Relaxed surfaces of SrLa3Te4 (Cmmm)

Miller indices refer to the conventional cell with roughly a = 9.1 Å, b = 12.8 Å, c = 4.5 Å. A slab's termination, or an adsorbate's site, needn't be the most stable one. Unless it was free, the lattice is the bulk crystal's, which may come from another functional.

A (010) slab (6 La, 2 Sr and 8 Te atoms), relaxed in PBEsol with the first 8 atoms held:
16
Lattice="4.5299 0 0 0 9.1149 0 0 0 25.2902" pbc="T T F"
Sr 0 0 11.042
Te 2.265 2.293 11.042
La 0 4.557 11.042
Te 2.265 6.821 11.042
Te 0 4.557 14.248
Te 0 0 14.264
La 2.265 2.279 14.256
La 2.265 6.836 14.256
Te 0 0 7.672
Te 0 4.557 7.678
La 2.265 2.327 7.999
La 2.265 6.788 7.999
La 0 0 17.294
Sr 0 4.557 17.401
Te 2.265 2.238 17.606
Te 2.265 6.877 17.606

A (201) slab (12 La, 4 Sr and 16 Te atoms), relaxed in PBEsol:
32
Lattice="9.0892 0 0 -0.0037 9.0892 0 0 0 25.2991" pbc="T T F"
Te 4.538 4.54 7.6
Te 9.035 9.038 7.623
Te 9.06 4.556 7.665
Te 4.552 9.062 7.665
Sr 2.258 2.259 7.927
La 6.781 2.298 8.057
La 2.295 6.781 8.057
La 6.769 6.772 8.085
Sr 0.006 0.006 10.92
La 4.569 4.571 10.896
La 9.066 4.552 10.951
La 4.548 9.067 10.951
Te 2.293 2.294 11.131
Te 6.805 2.272 11.148
Te 2.269 6.806 11.148
Te 6.821 6.824 11.18
Te 0.007 0.007 14.119
Te 4.559 0.025 14.151
Te 4.535 4.537 14.168
Te 0.023 4.559 14.151
La 6.851 2.279 14.348
La 2.276 6.852 14.348
La 2.259 2.26 14.403
Sr 6.822 6.825 14.379
La 4.533 0.049 17.242
La 0.059 0.059 17.214
La 0.047 4.533 17.242
Sr 4.57 4.572 17.372
Te 6.857 2.275 17.634
Te 2.272 6.858 17.634
Te 2.29 2.291 17.699
Te 6.879 6.881 17.676
